Relaxed structures from a DFT study of an adlayer of CO on N-terminated ε-TaN(10-11)

They can include metastable forms and reference structures, such as a clean host or a free molecule. Learned potentials proposed many of the starting structures, and made any amorphous part.

A slab (C10N48O10Ta48), relaxed in rev-vdW-DF2 with the first 56 atoms held:
116
Lattice="10.7408 0 0 0 10.4199 0 0 0 25" pbc="T T F"
N 3.712 1.023 6
N 9.083 3.628 6
N 3.712 6.233 6
N 9.083 8.838 6
Ta 5.541 0 6.553
Ta 0.17 2.605 6.553
Ta 5.541 5.21 6.553
Ta 0.17 7.815 6.553
Ta 2.224 0 6.961
N 7.594 0.559 6.961
Ta 7.594 2.605 6.961
N 2.224 3.164 6.961
Ta 2.224 5.21 6.961
N 7.594 5.769 6.961
Ta 7.594 7.815 6.961
N 2.224 8.374 6.961
Ta 9.648 0 7.369
Ta 4.277 2.605 7.369
Ta 9.648 5.21 7.369
Ta 4.277 7.815 7.369
N 0.735 1.023 7.922
N 6.106 3.628 7.922
N 0.735 6.233 7.922
N 6.106 8.838 7.922
N 5.292 1.023 8.447
N 10.662 3.628 8.447
N 5.292 6.233 8.447
N 10.662 8.838 8.447
Ta 7.12 0 9
Ta 1.75 2.605 9
Ta 7.12 5.21 9
Ta 1.75 7.815 9
Ta 3.803 0 9.408
N 9.174 0.559 9.408
Ta 9.174 2.605 9.408
N 3.803 3.164 9.408
Ta 3.803 5.21 9.408
N 9.174 5.769 9.408
Ta 9.174 7.815 9.408
N 3.803 8.374 9.408
Ta 0.486 0 9.816
Ta 5.857 2.605 9.816
Ta 0.486 5.21 9.816
Ta 5.857 7.815 9.816
N 2.315 1.023 10.369
N 7.685 3.628 10.369
N 2.315 6.233 10.369
N 7.685 8.838 10.369
N 6.872 1.023 10.894
N 1.501 3.628 10.894
N 6.872 6.233 10.894
N 1.501 8.838 10.894
Ta 8.7 0 11.447
Ta 3.33 2.605 11.447
Ta 8.7 5.21 11.447
Ta 3.33 7.815 11.447
N 0.017 0.561 11.847
N 5.386 3.157 11.848
N 0.016 5.77 11.846
N 5.385 8.367 11.848
Ta 0.009 2.609 11.853
Ta 5.386 5.205 11.853
Ta 0.009 7.817 11.853
Ta 5.386 10.415 11.853
Ta 7.454 2.613 12.274
Ta 2.082 5.203 12.271
Ta 7.453 7.824 12.275
Ta 2.083 10.413 12.271
N 3.904 1.022 12.793
N 9.275 3.651 12.81
N 3.903 6.231 12.793
N 9.276 8.861 12.809
N 8.432 0.994 13.353
N 3.064 3.584 13.369
N 8.431 6.204 13.353
N 3.065 8.794 13.369
Ta 4.975 2.546 13.902
Ta 10.337 5.212 13.889
Ta 4.976 7.756 13.902
Ta 10.338 10.418 13.89
N 1.573 0.584 14.255
Ta 1.554 2.577 14.282
N 6.921 3.186 14.25
Ta 6.883 5.199 14.257
N 1.573 5.792 14.256
Ta 1.556 7.782 14.284
N 6.919 8.398 14.253
Ta 6.885 10.413 14.261
Ta 3.65 0.011 14.746
Ta 8.982 2.611 14.748
Ta 3.65 5.22 14.745
Ta 8.98 7.824 14.741
N 5.423 0.982 15.13
N 5.423 6.187 15.129
N 10.74 3.692 15.257
N 0.002 8.891 15.251
C 9.423 1.17 16.221
C 0.995 3.474 16.225
C 9.279 6.361 16.234
C 0.988 8.651 16.229
C 4.248 3.834 16.266
C 4.281 9.051 16.257
C 2.998 0.782 16.645
C 8.19 3.223 16.622
C 3.022 6.018 16.643
C 8.232 8.552 16.602
O 9.749 0.598 17.186
O 4.594 3.291 17.228
O 9.536 5.776 17.213
O 4.653 8.513 17.213
O 1.016 3.633 17.412
O 0.993 8.797 17.418
O 7.702 3.436 17.64
O 7.76 8.818 17.615
O 2.685 1.051 17.713
O 2.733 6.297 17.715

A slab (C10N48O10Ta48), relaxed in rev-vdW-DF2 with the first 56 atoms held:
116
Lattice="10.7408 0 0 0 10.4199 0 0 0 25" pbc="T T F"
N 3.712 1.023 6
N 9.083 3.628 6
N 3.712 6.233 6
N 9.083 8.838 6
Ta 5.541 0 6.553
Ta 0.17 2.605 6.553
Ta 5.541 5.21 6.553
Ta 0.17 7.815 6.553
Ta 2.224 0 6.961
N 7.594 0.559 6.961
Ta 7.594 2.605 6.961
N 2.224 3.164 6.961
Ta 2.224 5.21 6.961
N 7.594 5.769 6.961
Ta 7.594 7.815 6.961
N 2.224 8.374 6.961
Ta 9.648 0 7.369
Ta 4.277 2.605 7.369
Ta 9.648 5.21 7.369
Ta 4.277 7.815 7.369
N 0.735 1.023 7.922
N 6.106 3.628 7.922
N 0.735 6.233 7.922
N 6.106 8.838 7.922
N 5.292 1.023 8.447
N 10.662 3.628 8.447
N 5.292 6.233 8.447
N 10.662 8.838 8.447
Ta 7.12 0 9
Ta 1.75 2.605 9
Ta 7.12 5.21 9
Ta 1.75 7.815 9
Ta 3.803 0 9.408
N 9.174 0.559 9.408
Ta 9.174 2.605 9.408
N 3.803 3.164 9.408
Ta 3.803 5.21 9.408
N 9.174 5.769 9.408
Ta 9.174 7.815 9.408
N 3.803 8.374 9.408
Ta 0.486 0 9.816
Ta 5.857 2.605 9.816
Ta 0.486 5.21 9.816
Ta 5.857 7.815 9.816
N 2.315 1.023 10.369
N 7.685 3.628 10.369
N 2.315 6.233 10.369
N 7.685 8.838 10.369
N 6.872 1.023 10.894
N 1.501 3.628 10.894
N 6.872 6.233 10.894
N 1.501 8.838 10.894
Ta 8.7 0 11.447
Ta 3.33 2.605 11.447
Ta 8.7 5.21 11.447
Ta 3.33 7.815 11.447
N 0.017 0.572 11.839
Ta 0.001 2.612 11.836
N 5.382 3.147 11.848
Ta 5.384 5.192 11.843
N 0.017 5.782 11.839
Ta 0.001 7.822 11.836
N 5.383 8.357 11.848
Ta 5.384 10.402 11.843
Ta 2.078 0 12.277
Ta 7.452 2.6 12.271
Ta 2.078 5.21 12.277
Ta 7.452 7.809 12.271
N 3.901 1.002 12.795
N 9.278 3.644 12.792
N 3.901 6.212 12.795
N 9.278 8.854 12.793
N 8.434 0.989 13.378
N 3.049 3.564 13.361
N 8.434 6.199 13.378
N 3.05 8.774 13.36
Ta 4.965 2.514 13.902
Ta 10.372 5.186 13.9
Ta 4.965 7.724 13.903
Ta 10.372 10.396 13.9
N 6.924 3.167 14.24
Ta 6.872 5.177 14.234
N 6.925 8.377 14.24
Ta 6.872 10.387 14.233
N 1.6 0.575 14.252
N 1.6 5.786 14.252
Ta 1.557 2.604 14.411
Ta 1.559 7.815 14.411
Ta 9.012 2.651 14.749
Ta 3.639 5.122 14.768
Ta 9.014 7.859 14.75
Ta 3.641 10.332 14.767
N 5.419 0.922 15.104
N 10.72 3.667 15.133
N 5.418 6.131 15.105
N 10.72 8.877 15.133
C 4.446 3.693 16.127
C 4.444 8.901 16.125
C 9.496 1.289 16.32
C 9.533 6.501 16.312
C 1.667 2.658 16.566
C 8.267 3.498 16.568
C 1.686 7.878 16.564
C 8.261 8.68 16.576
C 3.009 0.181 16.767
C 2.992 5.379 16.764
O 4.879 3.148 17.068
O 4.876 8.356 17.067
O 9.809 0.742 17.294
O 9.864 5.957 17.282
O 7.862 3.824 17.594
O 7.851 8.993 17.604
O 1.576 2.797 17.703
O 1.605 8.017 17.703
O 2.759 0.193 17.891
O 2.731 5.388 17.887

A slab (C10N48O10Ta48), relaxed in rev-vdW-DF2 with the first 56 atoms held:
116
Lattice="10.7408 0 0 0 10.4199 0 0 0 25" pbc="T T F"
N 3.712 1.023 6
N 9.083 3.628 6
N 3.712 6.233 6
N 9.083 8.838 6
Ta 5.541 0 6.553
Ta 0.17 2.605 6.553
Ta 5.541 5.21 6.553
Ta 0.17 7.815 6.553
Ta 2.224 0 6.961
N 7.594 0.559 6.961
Ta 7.594 2.605 6.961
N 2.224 3.164 6.961
Ta 2.224 5.21 6.961
N 7.594 5.769 6.961
Ta 7.594 7.815 6.961
N 2.224 8.374 6.961
Ta 9.648 0 7.369
Ta 4.277 2.605 7.369
Ta 9.648 5.21 7.369
Ta 4.277 7.815 7.369
N 0.735 1.023 7.922
N 6.106 3.628 7.922
N 0.735 6.233 7.922
N 6.106 8.838 7.922
N 5.292 1.023 8.447
N 10.662 3.628 8.447
N 5.292 6.233 8.447
N 10.662 8.838 8.447
Ta 7.12 0 9
Ta 1.75 2.605 9
Ta 7.12 5.21 9
Ta 1.75 7.815 9
Ta 3.803 0 9.408
N 9.174 0.559 9.408
Ta 9.174 2.605 9.408
N 3.803 3.164 9.408
Ta 3.803 5.21 9.408
N 9.174 5.769 9.408
Ta 9.174 7.815 9.408
N 3.803 8.374 9.408
Ta 0.486 0 9.816
Ta 5.857 2.605 9.816
Ta 0.486 5.21 9.816
Ta 5.857 7.815 9.816
N 2.315 1.023 10.369
N 7.685 3.628 10.369
N 2.315 6.233 10.369
N 7.685 8.838 10.369
N 6.872 1.023 10.894
N 1.501 3.628 10.894
N 6.872 6.233 10.894
N 1.501 8.838 10.894
Ta 8.7 0 11.447
Ta 3.33 2.605 11.447
Ta 8.7 5.21 11.447
Ta 3.33 7.815 11.447
N 0.013 0.558 11.848
N 5.388 3.166 11.842
N 0.017 5.764 11.848
Ta 0.014 2.603 11.854
Ta 5.378 5.209 11.851
Ta 0.008 7.814 11.854
N 5.384 8.367 11.853
Ta 5.384 10.418 11.854
Ta 7.463 2.597 12.267
Ta 2.079 5.21 12.28
Ta 7.445 7.82 12.276
Ta 2.085 10.418 12.267
N 3.905 1.035 12.791
N 9.279 3.637 12.805
N 3.903 6.245 12.816
N 9.27 8.85 12.801
N 8.433 0.981 13.362
N 3.061 3.588 13.36
N 8.433 6.202 13.354
N 3.056 8.805 13.357
Ta 4.976 2.562 13.898
Ta 10.323 5.195 13.891
Ta 4.96 7.805 13.893
Ta 10.357 10.373 13.906
N 1.58 0.576 14.25
N 6.939 3.175 14.242
Ta 6.879 0.008 14.269
Ta 1.557 2.572 14.293
Ta 6.926 5.164 14.264
N 1.543 5.793 14.258
Ta 1.5 7.808 14.254
N 6.922 8.408 14.257
Ta 3.66 0.008 14.727
Ta 8.988 2.605 14.747
Ta 3.595 5.213 14.76
Ta 9.008 7.821 14.75
N 5.423 0.998 15.129
N 0.041 8.788 15.127
N 5.377 6.262 15.25
N -0.001 3.693 15.265
C 9.555 1.174 16.199
C 0.963 3.381 16.244
C 6.387 6.061 16.211
C 4.107 8.974 16.213
C 4.127 3.809 16.262
C 9.477 6.429 16.306
C 2.943 0.691 16.636
C 8.201 3.152 16.648
C 2.848 5.97 16.606
C 8.291 8.691 16.576
O 9.935 0.619 17.154
O 4.432 3.225 17.219
O 4.445 8.422 17.184
O 9.744 5.839 17.265
O 0.967 3.503 17.437
O 6.404 6.192 17.401
O 2.389 6.27 17.615
O 7.852 9.016 17.585
O 2.553 0.883 17.696
O 7.748 3.33 17.688

A slab (C10N48O10Ta48), relaxed in rev-vdW-DF2 with the first 56 atoms held:
116
Lattice="10.7408 0 0 0 10.4199 0 0 0 25" pbc="T T F"
N 3.712 1.023 6
N 9.083 3.628 6
N 3.712 6.233 6
N 9.083 8.838 6
Ta 5.541 0 6.553
Ta 0.17 2.605 6.553
Ta 5.541 5.21 6.553
Ta 0.17 7.815 6.553
Ta 2.224 0 6.961
N 7.594 0.559 6.961
Ta 7.594 2.605 6.961
N 2.224 3.164 6.961
Ta 2.224 5.21 6.961
N 7.594 5.769 6.961
Ta 7.594 7.815 6.961
N 2.224 8.374 6.961
Ta 9.648 0 7.369
Ta 4.277 2.605 7.369
Ta 9.648 5.21 7.369
Ta 4.277 7.815 7.369
N 0.735 1.023 7.922
N 6.106 3.628 7.922
N 0.735 6.233 7.922
N 6.106 8.838 7.922
N 5.292 1.023 8.447
N 10.662 3.628 8.447
N 5.292 6.233 8.447
N 10.662 8.838 8.447
Ta 7.12 0 9
Ta 1.75 2.605 9
Ta 7.12 5.21 9
Ta 1.75 7.815 9
Ta 3.803 0 9.408
N 9.174 0.559 9.408
Ta 9.174 2.605 9.408
N 3.803 3.164 9.408
Ta 3.803 5.21 9.408
N 9.174 5.769 9.408
Ta 9.174 7.815 9.408
N 3.803 8.374 9.408
Ta 0.486 0 9.816
Ta 5.857 2.605 9.816
Ta 0.486 5.21 9.816
Ta 5.857 7.815 9.816
N 2.315 1.023 10.369
N 7.685 3.628 10.369
N 2.315 6.233 10.369
N 7.685 8.838 10.369
N 6.872 1.023 10.894
N 1.501 3.628 10.894
N 6.872 6.233 10.894
N 1.501 8.838 10.894
Ta 8.7 0 11.447
Ta 3.33 2.605 11.447
Ta 8.7 5.21 11.447
Ta 3.33 7.815 11.447
Ta 0.001 2.608 11.844
Ta 5.386 5.197 11.846
N 0.016 5.78 11.831
Ta 0.009 7.824 11.85
N 5.387 8.363 11.844
N 0.019 0.564 11.852
N 5.38 3.15 11.852
Ta 5.387 10.406 11.851
Ta 2.077 0.008 12.283
Ta 7.447 2.606 12.272
Ta 2.086 5.195 12.264
Ta 7.457 7.815 12.276
N 3.9 1.01 12.796
N 9.271 3.645 12.79
N 3.906 6.222 12.792
N 9.281 8.863 12.813
N 8.434 0.994 13.365
N 3.048 3.572 13.366
N 8.433 6.199 13.364
N 3.064 8.788 13.353
Ta 10.36 0.01 13.897
Ta 4.966 2.53 13.906
Ta 10.352 5.184 13.886
Ta 4.968 7.739 13.904
N 6.92 3.177 14.247
N 1.58 5.803 14.226
N 6.922 8.379 14.249
Ta 6.879 10.388 14.242
N 1.6 0.578 14.288
Ta 6.879 5.193 14.251
Ta 1.56 7.781 14.276
Ta 1.549 2.62 14.408
Ta 9.011 2.634 14.741
Ta 3.65 5.168 14.747
Ta 8.986 7.837 14.754
Ta 3.643 10.382 14.755
N 5.417 0.934 15.117
N 10.708 3.683 15.126
N 5.427 6.164 15.115
N 0.009 8.899 15.263
C 4.292 8.857 16.137
C 4.36 3.786 16.195
C 1.02 8.706 16.217
C 9.41 1.223 16.283
C 9.464 6.446 16.271
C 1.606 2.756 16.57
C 8.261 3.44 16.579
C 8.198 8.533 16.599
C 2.89 5.729 16.658
C 3.256 0.501 16.796
O 4.775 3.245 17.141
O 4.617 8.307 17.112
O 9.798 5.895 17.241
O 9.695 0.65 17.255
O 1.046 8.839 17.408
O 7.827 3.73 17.603
O 7.721 8.802 17.611
O 1.487 2.957 17.696
O 2.477 5.916 17.712
O 3.213 0.623 17.934

A slab (C12N48O12Ta48), relaxed in rev-vdW-DF2 with the first 56 atoms held:
120
Lattice="10.7408 0 0 0 10.4199 0 0 0 25" pbc="T T F"
N 3.712 1.023 6
N 9.083 3.628 6
N 3.712 6.233 6
N 9.083 8.838 6
Ta 5.541 0 6.553
Ta 0.17 2.605 6.553
Ta 5.541 5.21 6.553
Ta 0.17 7.815 6.553
Ta 2.224 0 6.961
N 7.594 0.559 6.961
Ta 7.594 2.605 6.961
N 2.224 3.164 6.961
Ta 2.224 5.21 6.961
N 7.594 5.769 6.961
Ta 7.594 7.815 6.961
N 2.224 8.374 6.961
Ta 9.648 0 7.369
Ta 4.277 2.605 7.369
Ta 9.648 5.21 7.369
Ta 4.277 7.815 7.369
N 0.735 1.023 7.922
N 6.106 3.628 7.922
N 0.735 6.233 7.922
N 6.106 8.838 7.922
N 5.292 1.023 8.447
N 10.662 3.628 8.447
N 5.292 6.233 8.447
N 10.662 8.838 8.447
Ta 7.12 0 9
Ta 1.75 2.605 9
Ta 7.12 5.21 9
Ta 1.75 7.815 9
Ta 3.803 0 9.408
N 9.174 0.559 9.408
Ta 9.174 2.605 9.408
N 3.803 3.164 9.408
Ta 3.803 5.21 9.408
N 9.174 5.769 9.408
Ta 9.174 7.815 9.408
N 3.803 8.374 9.408
Ta 0.486 0 9.816
Ta 5.857 2.605 9.816
Ta 0.486 5.21 9.816
Ta 5.857 7.815 9.816
N 2.315 1.023 10.369
N 7.685 3.628 10.369
N 2.315 6.233 10.369
N 7.685 8.838 10.369
N 6.872 1.023 10.894
N 1.501 3.628 10.894
N 6.872 6.233 10.894
N 1.501 8.838 10.894
Ta 8.7 0 11.447
Ta 3.33 2.605 11.447
Ta 8.7 5.21 11.447
Ta 3.33 7.815 11.447
N 0.015 0.56 11.847
N 5.385 3.165 11.848
N 0.015 5.77 11.848
N 5.385 8.375 11.848
Ta 5.381 0 11.852
Ta 0.01 2.605 11.852
Ta 5.381 5.21 11.852
Ta 0.01 7.815 11.852
Ta 2.083 0.001 12.271
Ta 7.454 2.606 12.271
Ta 2.083 5.211 12.271
Ta 7.454 7.816 12.271
N 3.909 1.039 12.813
N 9.28 3.644 12.813
N 3.909 6.249 12.813
N 9.28 8.854 12.813
N 8.437 0.994 13.351
N 3.066 3.599 13.351
N 8.437 6.204 13.351
N 3.066 8.809 13.351
Ta 4.962 2.596 13.895
Ta 10.332 5.201 13.895
Ta 4.962 7.806 13.895
Ta 10.332 10.411 13.895
N 1.561 0.58 14.258
Ta 1.564 2.582 14.294
N 6.931 3.184 14.258
Ta 6.934 5.187 14.294
N 1.561 5.79 14.258
Ta 1.564 7.792 14.294
N 6.931 8.394 14.258
Ta 6.934 10.397 14.294
Ta 3.599 0.013 14.746
Ta 8.97 2.618 14.746
Ta 3.599 5.223 14.746
Ta 8.97 7.828 14.746
N 5.365 1.072 15.249
N 10.735 3.677 15.249
N 5.365 6.282 15.249
N 10.735 8.887 15.249
C 6.333 0.742 16.247
C 9.483 1.18 16.227
C 0.963 3.347 16.247
C 4.115 3.786 16.227
C 6.333 5.951 16.247
C 9.483 6.39 16.227
C 0.962 8.556 16.247
C 4.115 8.996 16.227
C 2.897 0.7 16.659
C 8.266 3.305 16.658
C 2.898 5.91 16.659
C 8.266 8.515 16.658
O 9.79 0.604 17.189
O 4.423 3.21 17.188
O 9.79 5.814 17.188
O 4.423 8.42 17.188
O 6.307 0.876 17.436
O 0.938 3.483 17.436
O 6.307 6.086 17.436
O 0.937 8.691 17.436
O 2.524 0.908 17.72
O 7.891 3.513 17.718
O 2.526 6.119 17.72
O 7.891 8.722 17.718

A slab (C12N48O12Ta48), relaxed in rev-vdW-DF2 with the first 56 atoms held:
120
Lattice="10.7408 0 0 0 10.4199 0 0 0 25" pbc="T T F"
N 3.712 1.023 6
N 9.083 3.628 6
N 3.712 6.233 6
N 9.083 8.838 6
Ta 5.541 0 6.553
Ta 0.17 2.605 6.553
Ta 5.541 5.21 6.553
Ta 0.17 7.815 6.553
Ta 2.224 0 6.961
N 7.594 0.559 6.961
Ta 7.594 2.605 6.961
N 2.224 3.164 6.961
Ta 2.224 5.21 6.961
N 7.594 5.769 6.961
Ta 7.594 7.815 6.961
N 2.224 8.374 6.961
Ta 9.648 0 7.369
Ta 4.277 2.605 7.369
Ta 9.648 5.21 7.369
Ta 4.277 7.815 7.369
N 0.735 1.023 7.922
N 6.106 3.628 7.922
N 0.735 6.233 7.922
N 6.106 8.838 7.922
N 5.292 1.023 8.447
N 10.662 3.628 8.447
N 5.292 6.233 8.447
N 10.662 8.838 8.447
Ta 7.12 0 9
Ta 1.75 2.605 9
Ta 7.12 5.21 9
Ta 1.75 7.815 9
Ta 3.803 0 9.408
N 9.174 0.559 9.408
Ta 9.174 2.605 9.408
N 3.803 3.164 9.408
Ta 3.803 5.21 9.408
N 9.174 5.769 9.408
Ta 9.174 7.815 9.408
N 3.803 8.374 9.408
Ta 0.486 0 9.816
Ta 5.857 2.605 9.816
Ta 0.486 5.21 9.816
Ta 5.857 7.815 9.816
N 2.315 1.023 10.369
N 7.685 3.628 10.369
N 2.315 6.233 10.369
N 7.685 8.838 10.369
N 6.872 1.023 10.894
N 1.501 3.628 10.894
N 6.872 6.233 10.894
N 1.501 8.838 10.894
Ta 8.7 0 11.447
Ta 3.33 2.605 11.447
Ta 8.7 5.21 11.447
Ta 3.33 7.815 11.447
N 0.015 0.565 11.838
Ta 0.003 2.602 11.827
N 5.385 3.17 11.838
Ta 5.373 5.207 11.827
N 0.015 5.775 11.838
Ta 0.003 7.812 11.827
N 5.385 8.38 11.838
Ta 5.373 10.417 11.827
Ta 2.077 0.003 12.279
Ta 7.448 2.608 12.279
Ta 2.077 5.213 12.279
Ta 7.448 7.818 12.279
N 3.908 1.016 12.789
N 9.278 3.62 12.788
N 3.908 6.226 12.789
N 9.278 8.83 12.789
N 8.43 0.974 13.362
N 3.06 3.579 13.362
N 8.43 6.184 13.361
N 3.06 8.789 13.362
Ta 4.983 2.544 13.902
Ta 10.353 5.149 13.902
Ta 4.983 7.754 13.902
Ta 10.353 10.359 13.902
N 1.593 0.571 14.255
N 6.963 3.176 14.255
N 1.593 5.781 14.255
N 6.963 8.386 14.255
Ta 1.564 2.597 14.381
Ta 6.934 5.202 14.381
Ta 1.564 7.807 14.381
Ta 6.934 10.412 14.381
Ta 9.004 2.555 14.769
Ta 3.634 5.161 14.769
Ta 9.004 7.765 14.769
Ta 3.634 10.371 14.769
N 5.338 1.01 15.101
N 10.707 3.615 15.101
N 5.338 6.22 15.101
N 10.707 8.825 15.101
C 9.8 1.14 16.16
C 4.427 3.746 16.161
C 9.8 6.35 16.16
C 4.427 8.956 16.161
C 7.08 0.163 16.538
C 1.709 2.774 16.538
C 7.08 5.373 16.538
C 1.708 7.984 16.538
C 3.019 0.307 16.771
C 8.387 2.905 16.771
C 3.018 5.517 16.77
C 8.387 8.115 16.771
O 10.194 0.6 17.118
O 4.82 3.205 17.119
O 10.193 5.809 17.118
O 4.82 8.415 17.119
O 6.979 0.34 17.67
O 1.606 2.953 17.669
O 6.979 5.549 17.67
O 1.605 8.162 17.669
O 2.779 0.348 17.895
O 8.147 2.945 17.895
O 2.777 5.557 17.894
O 8.147 8.154 17.895

A slab (C12N48O12Ta48), relaxed in rev-vdW-DF2 with the first 56 atoms held:
120
Lattice="10.7408 0 0 0 10.4199 0 0 0 25" pbc="T T F"
N 3.712 1.023 6
N 9.083 3.628 6
N 3.712 6.233 6
N 9.083 8.838 6
Ta 5.541 0 6.553
Ta 0.17 2.605 6.553
Ta 5.541 5.21 6.553
Ta 0.17 7.815 6.553
Ta 2.224 0 6.961
N 7.594 0.559 6.961
Ta 7.594 2.605 6.961
N 2.224 3.164 6.961
Ta 2.224 5.21 6.961
N 7.594 5.769 6.961
Ta 7.594 7.815 6.961
N 2.224 8.374 6.961
Ta 9.648 0 7.369
Ta 4.277 2.605 7.369
Ta 9.648 5.21 7.369
Ta 4.277 7.815 7.369
N 0.735 1.023 7.922
N 6.106 3.628 7.922
N 0.735 6.233 7.922
N 6.106 8.838 7.922
N 5.292 1.023 8.447
N 10.662 3.628 8.447
N 5.292 6.233 8.447
N 10.662 8.838 8.447
Ta 7.12 0 9
Ta 1.75 2.605 9
Ta 7.12 5.21 9
Ta 1.75 7.815 9
Ta 3.803 0 9.408
N 9.174 0.559 9.408
Ta 9.174 2.605 9.408
N 3.803 3.164 9.408
Ta 3.803 5.21 9.408
N 9.174 5.769 9.408
Ta 9.174 7.815 9.408
N 3.803 8.374 9.408
Ta 0.486 0 9.816
Ta 5.857 2.605 9.816
Ta 0.486 5.21 9.816
Ta 5.857 7.815 9.816
N 2.315 1.023 10.369
N 7.685 3.628 10.369
N 2.315 6.233 10.369
N 7.685 8.838 10.369
N 6.872 1.023 10.894
N 1.501 3.628 10.894
N 6.872 6.233 10.894
N 1.501 8.838 10.894
Ta 8.7 0 11.447
Ta 3.33 2.605 11.447
Ta 8.7 5.21 11.447
Ta 3.33 7.815 11.447
Ta 5.383 0.001 11.846
N 0.017 0.567 11.827
Ta 0.011 2.606 11.847
Ta 5.374 5.206 11.842
Ta 0.005 7.812 11.838
N 5.382 8.376 11.837
N 5.391 3.167 11.852
N 0.014 5.768 11.857
Ta 7.45 2.616 12.284
Ta 2.071 5.223 12.283
Ta 7.45 7.802 12.263
Ta 2.09 10.411 12.262
N 3.919 1.03 12.818
N 9.285 3.632 12.826
N 3.898 6.231 12.788
N 9.275 8.839 12.788
N 8.443 0.986 13.346
N 3.075 3.597 13.347
N 8.431 6.193 13.357
N 3.053 8.793 13.357
Ta 4.971 2.589 13.903
Ta 10.343 5.197 13.903
Ta 4.963 7.76 13.894
Ta 10.344 10.371 13.887
N 1.575 0.582 14.226
N 6.941 8.393 14.225
Ta 1.574 2.561 14.257
N 6.951 3.175 14.281
N 1.586 5.785 14.286
Ta 6.943 10.375 14.264
Ta 6.936 5.217 14.393
Ta 1.556 7.833 14.396
Ta 9.012 7.799 14.743
Ta 8.963 2.58 14.773
Ta 3.623 5.201 14.761
Ta 3.611 10.385 14.759
N 5.321 6.238 15.115
N 10.714 8.873 15.113
N 0.006 3.628 15.245
N 5.389 1.032 15.251
C 4.288 3.685 16.131
C 6.36 0.806 16.223
C 9.628 1.108 16.179
C 1.03 3.443 16.202
C 9.691 6.421 16.205
C 4.298 9.003 16.212
C 7.033 5.46 16.544
C 1.634 7.985 16.562
C 2.84 0.508 16.664
C 8.28 8.417 16.659
C 8.443 3.072 16.788
C 3.191 5.694 16.807
O 4.614 3.133 17.109
O 9.948 0.558 17.154
O 10.059 5.859 17.159
O 4.682 8.465 17.172
O 6.375 0.884 17.418
O 1.04 3.558 17.394
O 2.412 0.69 17.713
O 6.912 5.682 17.666
O 1.512 8.194 17.685
O 7.901 8.6 17.725
O 8.28 3.167 17.919
O 3.126 5.788 17.948

A slab (C12N48O12Ta48), relaxed in rev-vdW-DF2 with the first 56 atoms held:
120
Lattice="10.7408 0 0 0 10.4199 0 0 0 25" pbc="T T F"
N 3.712 1.023 6
N 9.083 3.628 6
N 3.712 6.233 6
N 9.083 8.838 6
Ta 5.541 0 6.553
Ta 0.17 2.605 6.553
Ta 5.541 5.21 6.553
Ta 0.17 7.815 6.553
Ta 2.224 0 6.961
N 7.594 0.559 6.961
Ta 7.594 2.605 6.961
N 2.224 3.164 6.961
Ta 2.224 5.21 6.961
N 7.594 5.769 6.961
Ta 7.594 7.815 6.961
N 2.224 8.374 6.961
Ta 9.648 0 7.369
Ta 4.277 2.605 7.369
Ta 9.648 5.21 7.369
Ta 4.277 7.815 7.369
N 0.735 1.023 7.922
N 6.106 3.628 7.922
N 0.735 6.233 7.922
N 6.106 8.838 7.922
N 5.292 1.023 8.447
N 10.662 3.628 8.447
N 5.292 6.233 8.447
N 10.662 8.838 8.447
Ta 7.12 0 9
Ta 1.75 2.605 9
Ta 7.12 5.21 9
Ta 1.75 7.815 9
Ta 3.803 0 9.408
N 9.174 0.559 9.408
Ta 9.174 2.605 9.408
N 3.803 3.164 9.408
Ta 3.803 5.21 9.408
N 9.174 5.769 9.408
Ta 9.174 7.815 9.408
N 3.803 8.374 9.408
Ta 0.486 0 9.816
Ta 5.857 2.605 9.816
Ta 0.486 5.21 9.816
Ta 5.857 7.815 9.816
N 2.315 1.023 10.369
N 7.685 3.628 10.369
N 2.315 6.233 10.369
N 7.685 8.838 10.369
N 6.872 1.023 10.894
N 1.501 3.628 10.894
N 6.872 6.233 10.894
N 1.501 8.838 10.894
Ta 8.7 0 11.447
Ta 3.33 2.605 11.447
Ta 8.7 5.21 11.447
Ta 3.33 7.815 11.447
Ta 5.374 0.003 11.843
N 5.385 3.174 11.832
Ta 5.382 5.216 11.848
N 0.016 5.767 11.845
N 0.012 0.556 11.851
Ta 0.011 2.602 11.851
Ta 0.01 7.811 11.851
N 5.388 8.379 11.852
Ta 7.454 2.603 12.263
Ta 2.086 5.204 12.27
Ta 7.449 7.831 12.284
Ta 2.078 10.416 12.268
N 3.904 1.032 12.79
N 9.282 3.634 12.819
N 3.916 6.248 12.816
N 9.278 8.845 12.816
N 8.434 6.205 13.34
N 8.425 0.986 13.352
N 3.072 3.593 13.36
N 3.076 8.81 13.36
Ta 4.979 2.566 13.889
Ta 10.322 5.196 13.895
Ta 4.981 7.813 13.9
Ta 10.32 10.4 13.897
N 1.563 0.574 14.246
N 6.944 3.195 14.231
Ta 1.565 2.571 14.271
Ta 6.944 5.184 14.296
N 1.559 5.78 14.25
Ta 1.567 7.774 14.26
N 6.954 8.396 14.288
Ta 6.935 0.025 14.409
Ta 3.634 0.032 14.748
Ta 8.973 2.573 14.757
Ta 3.6 5.233 14.751
Ta 8.962 7.797 14.763
N 5.336 1.07 15.135
N 0.009 3.649 15.243
N 0.004 8.843 15.244
N 5.371 6.287 15.254
C 9.549 6.245 16.105
C 9.666 1.172 16.178
C 0.976 3.413 16.226
C 6.347 5.963 16.243
C 1.016 8.649 16.209
C 4.172 3.854 16.274
C 4.219 9.073 16.277
C 7.027 0.184 16.564
C 2.958 0.806 16.648
C 2.92 5.984 16.644
C 8.212 3.107 16.675
C 8.466 8.223 16.796
O 10.05 0.624 17.137
O 9.86 5.685 17.087
O 4.491 3.308 17.243
O 4.545 8.508 17.234
O 0.996 3.549 17.415
O 6.317 6.071 17.436
O 1.034 8.795 17.396
O 6.917 0.38 17.691
O 2.653 1.053 17.722
O 7.799 3.265 17.733
O 2.574 6.238 17.705
O 8.308 8.283 17.929
